Relaxed surfaces of LaIr9Cs10O30 (R-3m)

Miller indices refer to the conventional cell with roughly a = 6.4 Å, c = 76.1 Å. A slab's termination, or an adsorbate's site, needn't be the most stable one. Unless it was free, the lattice is the bulk crystal's, which may come from another functional.

A (01-12) slab (20 Cs, 18 Ir, 2 La and 60 O atoms), relaxed in r2SCAN:
100
Lattice="6.3714 0 0 0 25.5953 0 0 0 28.6658" pbc="T T F"
Cs 0 0.65 8.278
O 3.186 0.098 8.526
Cs 0 5.249 9.104
O 3.186 5.001 9.177
O 1.943 2.367 9.668
O 4.428 2.367 9.668
Cs 0 10.162 9.753
O 3.186 10.131 9.898
Ir 3.186 0.838 10.175
O 1.921 7.446 10.338
O 4.45 7.446 10.338
Cs 0 15.139 10.402
Ir 3.186 3.585 10.546
O 3.186 15.224 10.633
O 1.73 25.416 10.841
O 4.641 25.416 10.841
Ir 3.186 6.026 10.873
O 1.858 12.548 10.981
O 4.514 12.548 10.981
Cs 0 20.063 11.07
Ir 3.186 8.677 11.224
O 3.186 20.353 11.353
O 1.845 4.702 11.487
O 4.526 4.702 11.487
Ir 3.186 11.195 11.559
O 1.837 17.676 11.624
O 4.534 17.676 11.624
O 3.186 2.092 11.794
Ir 3.186 13.691 11.88
La 0 24.141 11.861
O 1.866 9.829 12.145
O 4.505 9.829 12.145
Ir 3.186 16.369 12.22
Cs 0 2.373 12.314
O 1.767 22.612 12.373
O 4.604 22.612 12.373
O 3.186 7.157 12.495
Ir 3.186 18.799 12.557
O 1.929 14.943 12.77
O 4.442 14.943 12.77
Ir 3.186 21.526 12.945
Cs 0 7.219 12.976
O 3.186 12.253 13.236
O 1.944 20.019 13.456
O 4.428 20.019 13.456
Cs 0 12.166 13.623
Cs 3.186 25.36 13.694
O 3.186 17.354 13.924
O 0 24.981 13.94
Cs 0 17.167 14.282
Cs 3.186 4.466 14.381
O 0 4.278 14.74
O 3.186 22.247 14.724
Cs 3.186 9.466 15.039
Cs 0 21.868 14.97
O 1.242 1.613 15.208
O 5.129 1.613 15.208
O 0 9.38 15.427
Ir 0 0.106 15.719
Cs 3.186 14.413 15.687
O 1.257 6.689 15.893
O 5.115 6.689 15.893
Ir 0 2.834 16.107
O 0 14.476 16.168
Cs 3.186 19.259 16.35
O 1.419 24.616 16.291
O 4.953 24.616 16.291
Ir 0 5.263 16.443
O 1.32 11.804 16.517
O 5.052 11.804 16.517
Ir 0 7.941 16.783
La 3.186 23.086 16.802
O 0 19.541 16.87
O 1.348 3.957 17.04
O 5.023 3.957 17.04
Ir 0 10.437 17.104
O 1.341 16.931 17.177
O 5.031 16.931 17.177
O 0 1.28 17.311
Ir 0 12.955 17.439
Cs 3.186 1.57 17.594
O 1.328 9.085 17.681
O 5.043 9.085 17.681
Ir 0 15.607 17.79
O 1.455 21.812 17.823
O 4.916 21.812 17.823
O 0 6.409 18.03
Ir 0 18.048 18.117
Cs 3.186 6.494 18.261
O 1.264 14.187 18.325
O 5.107 14.187 18.325
Ir 0 20.795 18.489
O 0 11.501 18.764
Cs 3.186 11.47 18.91
O 1.242 19.266 18.995
O 5.129 19.266 18.995
O 0 16.631 19.486
Cs 3.186 16.383 19.56
O 0 21.534 20.138
Cs 3.186 20.982 20.385

A (10-14) slab (20 Cs, 18 Ir, 2 La and 60 O atoms), relaxed in r2SCAN with the first 46 atoms held:
100
Lattice="6.3714 0 0 0 26.3764 0 0 0 30.0653" pbc="T T F"
O 3.186 1.954 12.692
O 1.932 4.645 12.77
O 4.439 4.645 12.77
Ir 3.186 6.142 13.089
O 1.87 7.56 13.468
O 4.502 7.56 13.468
O 3.186 10.218 13.487
Cs 3.186 17.953 13.489
O 1.395 20.84 13.727
O 4.977 20.84 13.727
Cs 0 23.794 13.708
Ir 3.186 3.559 13.839
Cs 0 10.289 13.8
O 0 18.369 13.8
O 3.186 23.544 14.018
O 1.952 26.092 14.214
O 4.419 26.092 14.214
Ir 3.186 1.199 14.524
Ir 0 20.135 14.77
O 1.844 2.602 14.924
O 4.527 2.602 14.924
O 3.186 5.25 14.855
Cs 3.186 13.21 14.867
O 1.342 16.079 15.142
O 5.03 16.079 15.142
Cs 0 5.471 15.199
O 0 13.431 15.211
Ir 3.186 24.922 15.295
Ir 0 17.482 15.541
O 1.234 18.965 15.852
O 5.138 18.965 15.852
O 0 21.513 16.047
Ir 0 15.122 16.226
O 3.186 0.312 16.265
Cs 3.186 8.392 16.266
O 1.791 24.218 16.338
O 4.58 24.218 16.338
Cs 3.186 21.264 16.358
Cs 0 0.728 16.577
O 0 8.463 16.578
O 1.316 11.121 16.597
O 5.056 11.121 16.597
Ir 0 12.539 16.977
O 1.253 14.037 17.295
O 5.118 14.037 17.295
O 0 16.727 17.373
Cs 0 16.776 8.262
O 3.186 16.932 8.589
O 1.792 19.377 8.708
O 4.58 19.377 8.708
Ir 3.186 18.685 9.584
Cs 0 11.827 9.691
O 3.186 11.902 9.915
O 1.828 14.586 9.856
O 4.543 14.586 9.856
Ir 3.186 15.976 10.28
O 1.957 17.444 10.656
O 4.414 17.444 10.656
Ir 3.186 13.596 10.907
O 3.186 20.085 10.97
Cs 0 6.956 11.107
Cs 0 19.636 11.071
O 3.186 6.944 11.29
O 1.855 9.571 11.3
O 4.516 9.571 11.3
Ir 3.186 10.993 11.661
O 1.936 12.493 11.977
O 4.435 12.493 11.977
O 3.186 15.194 12.082
Ir 3.186 8.579 12.376
Cs 0 15.16 12.398
Cs 0 2.11 12.521
La 3.186 21.579 12.634
La 0 23.478 17.432
Cs 3.186 16.571 17.545
Cs 3.186 3.521 17.667
Ir 0 10.102 17.689
O 0 3.487 17.984
O 1.249 6.189 18.089
O 5.122 6.189 18.089
Ir 0 7.688 18.405
O 1.33 9.111 18.766
O 5.041 9.111 18.766
O 0 11.737 18.776
Cs 3.186 11.725 18.958
Cs 3.186 25.421 18.993
O 0 24.973 19.095
Ir 0 5.085 19.159
O 1.229 1.237 19.41
O 5.143 1.237 19.41
Ir 0 2.705 19.786
O 1.357 4.095 20.209
O 5.014 4.095 20.209
O 0 6.779 20.15
Cs 3.186 6.854 20.374
Ir 0 26.372 20.481
O 1.394 25.679 21.356
O 4.977 25.679 21.356
O 0 1.749 21.477
Cs 3.186 1.905 21.803

A (10-11) slab (40 Cs, 36 Ir, 4 La and 120 O atoms), relaxed in r2SCAN:
200
Lattice="12.7427 0 0 -3.1857 25.3962 0 0 0 27.3865" pbc="T T F"
Cs 9.544 21.394 8.575
Cs 3.201 21.825 8.565
La 9.555 25.374 8.58
O -0.04 21.814 8.818
O 6.408 21.832 8.816
Cs 3.198 16.587 8.932
Cs 9.544 16.518 8.951
O 0.005 16.655 9.148
O 6.364 16.675 9.145
O -1.5 24.238 9.249
Cs 3.203 11.536 9.343
O 1.234 24.257 9.286
O 5.14 24.277 9.29
O 7.875 24.256 9.253
Cs 9.539 11.511 9.352
O 0.002 11.534 9.488
O 6.368 11.536 9.496
O -1.366 19.258 9.625
O 1.327 19.303 9.61
O 5.041 19.315 9.612
O 7.738 19.263 9.625
O 0.002 6.39 9.825
Cs 3.233 6.521 9.763
Cs 9.512 6.512 9.764
Cs 3.407 1.679 9.94
Cs 9.336 1.677 9.934
O 6.373 6.365 9.934
O -1.329 14.124 10.037
O 1.336 14.123 10.032
O 5.036 14.134 10.034
O 7.699 14.133 10.041
O 0.006 1.443 10.118
Ir -0.043 23.307 10.147
Ir 6.411 23.315 10.148
Ir -0.034 20.556 10.304
Ir 6.404 20.568 10.307
O 6.371 1.487 10.404
O 1.267 8.991 10.463
O 5.105 9.004 10.509
O 7.641 9.006 10.51
O 11.476 8.993 10.464
Ir -0.005 18.11 10.466
Ir 6.375 18.123 10.467
Ir 0.004 15.418 10.679
Ir 6.366 15.434 10.681
O 1.248 3.882 10.869
O 11.501 3.881 10.869
Ir 0.003 12.921 10.884
Ir 6.369 12.934 10.889
O -1.291 21.9 10.949
O 1.199 21.956 10.94
O 5.17 21.973 10.945
O 5.127 3.918 11.022
O 7.617 3.918 11.023
O 7.664 21.913 10.952
Ir 0.001 10.38 11.078
Ir 6.371 10.4 11.104
Ir 0.001 7.721 11.275
O -1.252 16.814 11.299
O 1.254 16.83 11.29
O 5.113 16.848 11.291
O 7.627 16.83 11.301
Ir 6.373 7.748 11.352
Ir 0.002 5.272 11.453
Ir 6.373 5.303 11.597
Ir 0.004 2.552 11.698
O -1.309 11.704 11.741
O 1.313 11.702 11.738
O -0.09 24.397 11.686
O 6.461 24.416 11.696
O 5.052 11.724 11.752
O 7.688 11.725 11.756
Cs 3.188 24.194 11.805
Ir 6.372 2.565 11.862
O -0.025 19.429 11.932
O 6.392 19.433 11.936
O 1.344 6.562 12.141
O 11.401 6.562 12.143
Cs 9.555 24.047 12.064
O 5.027 6.601 12.246
O 7.719 6.601 12.248
O 0.001 14.304 12.31
O 6.373 14.319 12.311
Cs 9.548 19.317 12.337
Cs 3.194 19.372 12.262
O 1.397 1.603 12.523
O 11.353 1.604 12.523
O 0.001 9.146 12.634
O 4.948 1.665 12.727
O 7.796 1.667 12.728
O 6.373 9.207 12.685
Cs 3.197 14.293 12.714
Cs 9.546 14.279 12.715
O 0.002 4.048 13.002
Cs 3.196 9.287 13.12
Cs 9.548 9.289 13.115
O 6.373 4.133 13.159
Cs 3.184 4.37 13.483
Cs 9.562 4.369 13.477
La 3.19 0.406 13.702
La 9.554 0.394 13.677
Cs -0.004 21.827 13.902
Cs 6.374 21.827 13.895
O 3.186 22.064 14.219
Cs 0.01 16.907 14.262
Cs 6.362 16.91 14.257
O 9.557 22.149 14.376
Cs 0.013 11.917 14.66
Cs 6.361 11.904 14.662
O 3.185 16.99 14.692
O 9.558 17.05 14.742
O 1.763 24.529 14.651
O 4.61 24.531 14.652
O -1.795 24.593 14.856
O 8.161 24.594 14.856
Cs 0.011 6.879 15.041
Cs 6.365 6.824 15.116
O 3.185 11.877 15.065
O 9.558 11.892 15.066
O 1.839 19.596 15.13
O 4.532 19.596 15.131
O -1.843 19.634 15.234
O 8.215 19.634 15.235
Cs 0.004 2.149 15.315
O 3.167 6.762 15.441
O 9.583 6.766 15.446
Ir 3.187 23.631 15.517
Cs 6.37 2.001 15.575
O 1.87 14.471 15.62
O 4.506 14.472 15.624
O 8.245 14.494 15.637
O 10.867 14.492 15.635
O 3.097 1.78 15.683
O 9.648 1.799 15.693
Ir 9.554 23.644 15.681
Ir 3.186 20.893 15.781
Ir 9.556 20.925 15.925
Ir 3.185 18.448 16.024
O 4.445 9.348 16.086
O 1.931 9.366 16.075
O 8.305 9.366 16.087
O 10.811 9.382 16.078
Ir 9.558 18.475 16.101
Ir 3.187 15.796 16.272
Ir 9.557 15.816 16.298
O 4.388 4.223 16.434
O 8.36 4.24 16.438
O 1.895 4.283 16.426
O 10.849 4.296 16.43
O 1.941 22.278 16.356
O 4.431 22.278 16.356
Ir 3.189 13.262 16.487
Ir 9.555 13.275 16.492
O -1.942 22.315 16.509
O 8.31 22.314 16.509
Ir 3.191 10.762 16.695
Ir 9.554 10.778 16.697
Ir 3.183 8.073 16.91
Ir 9.563 8.086 16.911
O -1.917 17.203 16.912
O 1.917 17.189 16.866
O 4.454 17.191 16.867
O 8.291 17.205 16.912
O 3.187 24.708 16.976
Ir 3.154 5.628 17.071
Ir 9.593 5.64 17.074
Ir 3.147 2.881 17.231
Ir 9.601 2.889 17.232
O 1.859 12.064 17.335
O 4.522 12.062 17.342
O 8.222 12.073 17.344
O 10.887 12.073 17.339
O 9.552 24.753 17.261
O 3.185 19.831 17.443
Cs 0.222 24.519 17.445
Cs 6.151 24.517 17.439
Cs 0.046 19.683 17.613
Cs 6.325 19.676 17.613
O 9.557 19.806 17.552
O 1.82 6.933 17.752
O 4.517 6.882 17.765
O 8.232 6.893 17.767
O 10.924 6.939 17.753
O 3.19 14.66 17.88
O 9.556 14.662 17.888
Cs 0.019 14.684 18.026
Cs 6.355 14.661 18.033
O 1.683 1.94 18.126
O 4.418 1.919 18.089
O 8.325 1.94 18.093
O 11.058 1.958 18.13
O 3.193 9.522 18.232
O 9.554 9.542 18.229
Cs 6.36 9.61 18.445
Cs 0.015 9.679 18.428
O 3.15 4.365 18.562
O 9.599 4.383 18.561
La 0.003 0.822 18.799
Cs 6.357 4.373 18.812
Cs 0.014 4.802 18.803

A (10-11) slab (20 Cs, 18 Ir, 2 La and 60 O atoms, net moment 0.4 μB), relaxed in r2SCAN with the first 34 atoms held:
100
Lattice="6.3714 0 0 -3.1857 25.3962 0 0 0 27.0995" pbc="T T F"
Ir 0 5.242 11.498
Ir 0 2.486 11.698
O 0 24.391 11.722
O -1.316 11.683 11.792
O 1.316 11.683 11.792
O 0 19.434 12.02
Cs 3.186 24.083 11.974
O 1.342 6.53 12.181
O 5.03 6.53 12.181
Cs 3.186 19.318 12.32
O 0 14.278 12.365
O 1.395 1.579 12.571
O 4.977 1.579 12.571
O 0 9.134 12.666
Cs 3.186 14.282 12.685
O 0 4.011 13.015
Cs 3.186 9.279 13.048
Cs 3.186 4.353 13.406
La 3.186 0.4 13.693
Cs 0 21.843 13.98
Cs 0 16.916 14.338
O 3.186 22.185 14.371
Cs 0 11.913 14.701
O 3.186 17.061 14.721
O -1.791 24.616 14.816
O 1.791 24.616 14.816
O 3.186 11.917 15.022
Cs 0 6.877 15.067
O -1.844 19.665 15.206
O 1.844 19.665 15.206
Cs 0 2.113 15.413
O 3.186 6.761 15.366
O 1.87 14.513 15.595
O 4.502 14.513 15.595
La 3.186 25.27 8.582
Cs 3.186 21.359 8.678
O 0 21.824 8.882
Cs 3.186 16.51 9.026
O 0 16.659 9.222
O -1.399 24.294 9.22
O 1.399 24.294 9.22
Cs 3.186 11.537 9.389
O 0 11.523 9.527
O -1.347 19.273 9.689
O 1.347 19.273 9.689
Cs 3.186 6.534 9.765
O 0 6.363 9.864
Cs 3.186 1.729 10.031
O 0 1.372 10.124
O -1.329 14.112 10.088
O 1.329 14.112 10.088
Ir 0 23.283 10.205
Ir 0 20.555 10.384
O 1.263 8.974 10.498
O 5.109 8.974 10.498
Ir 0 18.105 10.55
Ir 0 15.411 10.746
O 1.239 3.839 10.886
O 5.133 3.839 10.886
Ir 0 12.902 10.936
O -1.261 21.925 11.006
O 1.261 21.925 11.006
Ir 0 10.367 11.118
Ir 0 7.695 11.313
O -1.255 16.811 11.369
O 1.255 16.811 11.369
O 3.186 1.85 15.547
Ir 3.186 23.724 15.7
Ir 3.186 20.961 15.89
O 1.936 9.39 16.018
O 4.435 9.39 16.018
Ir 3.186 18.502 16.078
O 1.959 4.308 16.342
O 4.413 4.308 16.342
Ir 3.186 15.832 16.269
Ir 3.186 13.298 16.451
O -1.948 22.331 16.498
O 1.948 22.331 16.498
Ir 3.186 10.793 16.647
Ir 3.186 8.099 16.843
O -1.925 17.218 16.888
O 1.925 17.218 16.888
Ir 3.186 5.661 17
Ir 3.186 2.89 17.142
O 3.186 24.764 17.165
O 1.863 12.094 17.302
O 4.508 12.094 17.302
O 3.186 19.848 17.523
Cs 0 24.644 17.611
O 1.833 6.947 17.691
O 4.538 6.947 17.691
Cs 0 19.769 17.67
O 1.798 2.048 17.889
O 4.573 2.048 17.889
O 3.186 14.677 17.86
Cs 0 14.683 18.028
O 3.186 9.551 18.17
Cs 0 9.584 18.409
O 3.186 4.412 18.479
Cs 0 4.44 18.779

A (1 0 -1 19) slab (40 Cs, 36 Ir, 4 La and 120 O atoms, net moment 6.5 μB), relaxed in r2SCAN with the first 73 atoms held:
200
Lattice="6.3714 0 0 -3.1857 43.1601 0 0 0 29.3329" pbc="T T F"
O 1.844 2.791 12.383
O 4.527 2.791 12.383
O 0 20.451 12.438
Cs 3.186 24.535 12.403
O 1.253 7.549 12.667
O 5.118 7.549 12.667
O -1.952 29.681 12.785
O 1.952 29.681 12.785
Ir 3.186 1.438 12.928
O 3.186 16.856 13.05
Cs 0 12.653 13.126
Ir 3.186 14.879 13.189
O -1.395 34.324 13.196
O 1.395 34.324 13.196
O -1.791 38.594 13.183
O 1.791 38.594 13.183
O 3.186 12.901 13.329
Cs 0 17.104 13.253
Ir 3.186 28.319 13.45
O 1.952 0.077 13.593
O 4.419 0.077 13.593
O -1.253 22.208 13.712
O 1.253 22.208 13.712
O 0 9.307 13.941
Cs 3.186 5.222 13.976
O -1.844 26.967 13.996
O 1.844 26.967 13.996
Cs 3.186 9.692 14.077
Ir 0 7.348 14.177
O 0 5.377 14.257
Ir 0 20.831 14.38
Ir 0 34.408 14.452
O 0 36.28 14.613
Cs 3.186 41.111 14.605
O 1.87 14.746 14.666
O 4.502 14.746 14.666
O 3.186 1.807 14.847
Cs 0 2.326 14.838
Cs 3.186 31.899 14.779
O 0 32.418 14.77
La 0 38.692 14.809
O -1.316 19.479 14.951
O 1.316 19.479 14.951
Cs 3.186 36.274 15.012
O 0 41.105 15.004
Ir 3.186 13.394 15.237
Ir 0 42.977 15.165
Ir 3.186 26.877 15.44
O 3.186 28.848 15.36
Cs 0 24.532 15.541
O 1.342 7.258 15.621
O 5.03 7.258 15.621
Cs 0 29.003 15.641
O 3.186 24.918 15.676
O 1.932 12.017 15.905
O 4.439 12.017 15.905
O -1.234 34.148 16.024
O 1.234 34.148 16.024
Ir 0 5.906 16.167
O 0 21.324 16.288
Cs 3.186 17.121 16.364
Ir 0 19.346 16.428
O -1.791 38.791 16.434
O 1.791 38.791 16.434
O -1.395 43.061 16.421
O 1.395 43.061 16.421
Cs 3.186 21.572 16.491
O 0 17.369 16.567
Ir 0 32.787 16.689
O 1.234 4.544 16.832
O 5.138 4.544 16.832
O -1.932 26.676 16.95
O 1.932 26.676 16.95
O 3.2 5.465 7.347
O 0.002 35.606 7.548
O 3.187 19.394 7.858
O 0 23.056 8.294
Cs 3.09 36.806 8.286
O 2.124 40.056 8.27
Cs 3.185 22.839 8.437
O 1.439 10.496 8.68
O 4.933 10.497 8.679
Ir 3.195 4.534 8.759
Cs 3.186 27.162 8.777
La -0.002 30.467 8.755
O -0.02 32.578 8.883
Ir -0.02 34.497 8.871
O 3.188 16.187 9.122
Ir 3.188 18.175 9.078
O -1.995 41.445 9.291
O 1.868 3.26 9.419
O 4.519 3.257 9.423
Cs 0.002 15.376 9.383
Cs 0.001 20.118 9.383
O -1.382 25.126 9.575
O 1.379 25.129 9.571
Ir 3.215 40.154 9.597
Ir 0 10.613 9.693
O -1.638 34.43 9.745
O -1.771 29.801 9.826
O 1.77 29.804 9.825
O 1.58 34.418 9.782
Cs 3.187 8.244 9.874
Ir 0 23.967 9.863
O 0 12.422 9.956
O 0 8.565 10.114
Cs 3.186 12.534 10.21
O 1.989 38.681 10.389
O -1.94 38.822 10.369
Cs 0.039 0.944 10.494
O 1.838 17.908 10.486
O 4.538 17.907 10.488
O 3.191 5.014 10.685
O -1.241 22.535 10.724
O 1.24 22.537 10.723
Ir 3.191 3.048 10.878
O 3.194 1.073 11.017
Cs 0.004 5.17 11.082
Ir 3.188 16.552 11.066
Ir 3.185 29.934 11.214
O 3.185 31.777 11.347
O 1.206 10.295 11.357
O 5.166 10.295 11.356
O 3.185 27.958 11.51
La 3.181 34.265 11.534
Cs -0.007 36.744 11.485
Cs 0.036 41.037 11.506
Cs 0 27.365 11.603
O 3.193 40.472 11.563
O 1.935 15.143 11.693
O 4.438 15.141 11.691
O 3.211 36.624 11.775
O -0.001 24.297 11.903
Ir 3.172 38.502 11.924
Ir 0 8.938 12
Cs 0.001 31.77 11.995
Ir -0.002 22.393 12.22
Cs 3.185 20.058 12.51
Cs -0.001 14.191 17.109
Cs 0.035 9.806 17.207
O 3.196 13.889 17.18
O -1.252 31.417 17.31
Ir 3.196 11.905 17.395
O 1.294 31.413 17.388
O 3.166 9.943 17.647
Ir 3.202 25.298 17.615
Ir 3.201 38.901 17.696
O 3.168 40.791 17.785
Cs 3.183 2.509 17.851
O -1.259 19.133 17.942
O 1.251 19.098 17.941
Cs 3.153 6.647 18.025
La 3.185 43.129 17.993
O -0.007 6.292 18.09
O 3.167 36.914 18.055
O -0.006 2.368 18.177
Cs -0.022 36.44 18.183
O 4.54 24.003 18.296
Ir -0.006 4.25 18.424
O 2.1 23.859 18.357
Cs 0.019 40.627 18.368
Cs 3.207 29.137 18.505
Ir -0.007 17.71 18.571
O -0.053 33.218 18.631
Cs 3.155 33.694 18.708
O 2.011 11.578 18.943
O 4.445 11.657 18.85
Ir -0.038 31.269 18.863
O 0.022 29.23 19.147
O 1.312 16.3 19.151
O 5.111 16.369 19.239
O 1.97 38.597 19.229
O -1.962 38.701 19.18
Cs 0.002 21.686 19.278
O 1.384 4.356 19.537
O 4.974 4.363 19.536
O 3.308 25.618 19.547
Ir 3.241 10.147 19.611
Cs 0.092 26.094 19.577
O 1.677 0.045 19.872
O 4.701 0.046 19.88
O 1.958 8.948 19.917
Ir 3.47 23.647 19.918
Ir 3.2 37.285 20.035
Cs 3.264 14.052 20.264
Cs 3.153 18.768 20.262
O 2.586 22.224 20.408
O -1.381 31.108 20.352
O 2.014 36.021 20.358
O -0.056 18.225 20.512
Ir 0.112 16.279 20.708
Ir 3.187 0.262 20.754
O 4.485 9.924 20.792
Cs -0.119 7.092 20.898
Ir -0.022 29.937 20.903
O -1.538 23.89 21.01
O -2.017 37.318 21.291
O 0.317 15.331 22.112
O 0.812 29.533 22.331
O 3.182 0.685 22.414

A (1 0 -1 13) slab (30 Cs, 27 Ir, 3 La and 90 O atoms, net moment 2.9 μB), relaxed in r2SCAN with the first 57 atoms held:
150
Lattice="6.3714 0 0 -3.1857 34.8323 0 0 0 28.4173" pbc="T T F"
O 0 25.057 11.948
Cs 0 28.163 11.945
O 3.186 28.675 12.032
Ir 3.186 30.689 12.089
O 1.342 7.583 12.202
O 5.03 7.583 12.202
Cs 3.186 25.157 12.253
Ir 0 6.152 12.487
O 3.186 32.498 12.596
O 1.87 15.118 12.657
O 4.502 15.118 12.657
O 1.234 4.691 12.888
O 5.138 4.691 12.888
Ir 3.186 13.683 12.966
Cs 0 32.418 12.987
O -1.253 22.627 13.107
O 1.253 22.627 13.107
La 0 0 13.237
O 1.932 12.205 13.367
O 4.439 12.205 13.367
Cs 3.186 2.415 13.487
Ir 0 21.149 13.507
O -1.952 30.141 13.586
O 1.952 30.141 13.586
O -1.316 19.715 13.816
O 1.316 19.715 13.816
O 0 2.334 13.877
Ir 3.186 28.68 13.986
Cs 0 9.676 14.22
O -1.844 27.25 14.271
O 1.844 27.25 14.271
Ir 0 4.143 14.384
O 0 6.158 14.441
Cs 3.186 6.67 14.528
O 3.186 9.775 14.525
Ir 3.186 11.727 14.813
Cs 3.186 17.135 14.766
O 3.186 13.695 14.945
O -1.395 34.627 14.852
O 1.395 34.627 14.852
O 0 17.341 15.012
Cs 0 14.049 15.15
Ir 0 19.31 15.243
Cs 0 24.571 15.335
O 0 21.279 15.473
O 3.186 24.925 15.54
O 1.395 3.993 15.633
O 4.977 3.993 15.633
Cs 3.186 21.485 15.719
Ir 3.186 26.893 15.673
O 3.186 28.845 15.96
Cs 3.186 31.95 15.957
O 0 32.462 16.044
Ir 0 34.476 16.102
O 1.844 11.37 16.215
O 4.527 11.37 16.215
Cs 0 28.944 16.265
O 3.183 3.682 7.419
O 5.247 10.201 7.602
O -0.496 29.742 8.123
O 1.916 18.134 8.373
Ir 3.179 2.417 8.552
Cs 0.008 21.028 8.602
O -1.163 25.633 8.694
Cs 3.412 28.288 8.725
O 1.239 11.197 8.806
O 1.878 1.015 8.909
O 4.461 0.994 8.905
Ir 0.008 9.946 8.851
O 5.151 8.386 9.397
O 1.232 8.467 9.376
O 4.446 18.892 9.383
La -0.012 31.176 9.398
Ir 3.162 17.658 9.468
Cs 3.176 33.619 9.483
O 4.382 16.127 9.839
Cs 3.18 6.141 9.898
O 1.949 16.05 9.914
Ir -0.012 25.202 9.899
O 1.311 26.385 9.871
O -0.049 33.537 9.86
O -1.239 23.597 10.307
O 1.229 23.687 10.298
Ir 3.171 0.509 10.364
Cs 0.038 13.611 10.354
O 3.184 2.552 10.493
O -0.02 5.967 10.527
Cs -0.008 2.914 10.586
Ir -0.003 7.938 10.793
O 1.858 30.815 10.778
O -1.801 30.861 10.845
O 0.035 9.897 10.876
O 3.192 13.517 11
Cs 3.186 10.246 11.103
Ir 3.187 15.491 11.251
O 3.233 17.468 11.438
O 0.001 21.105 11.506
O 1.773 0.285 11.642
O 4.574 0.272 11.635
Cs 3.209 20.769 11.612
Ir -0.006 23.095 11.695
Cs -0.014 17.628 11.763
Ir 3.185 9.924 16.486
O 3.185 1.455 16.617
O 1.306 18.935 16.689
O -1.349 18.97 16.653
O 1.964 8.453 16.843
O 4.409 8.458 16.838
Cs 0 1.275 16.851
Ir -0.059 17.491 17.011
La 3.186 3.805 17.147
O -1.937 26.404 17.142
O 1.93 26.408 17.136
Cs 0.003 6.186 17.511
O 1.082 16.002 17.532
O -1.381 16.09 17.468
Ir 3.179 24.906 17.54
O -1.231 33.92 17.586
O 1.231 33.92 17.586
O 3.188 6.037 17.74
O -1.848 23.461 17.917
O 1.823 23.468 17.902
Cs 3.19 13.57 18.012
Ir 0 32.432 17.985
O -1.354 30.956 18.303
O 1.352 30.956 18.304
Ir 3.187 7.851 18.356
O 3.189 9.896 18.43
Cs -0.032 20.98 18.499
Cs 0.012 10.116 18.696
O 1.525 3.254 19.004
O 4.846 3.252 19.004
Ir -0.287 15.543 19.04
O -0.198 17.538 18.979
Cs 3.183 28.631 19.002
Cs 3.046 17.83 19.071
Ir 3.162 22.996 19.272
O 1.782 7.676 19.415
O 4.599 7.669 19.406
O 0.733 14.196 19.431
Cs -0.008 25.585 19.379
O 3.172 24.976 19.522
Ir -0.002 30.455 19.61
Ir 0 3.1 19.909
O -0.001 32.414 19.927
Cs 3.185 0.592 19.959
O 4.682 15.51 20.118
O 3.144 21.622 20.302
O -0.003 28.979 20.521
O 0.001 2.716 21.585
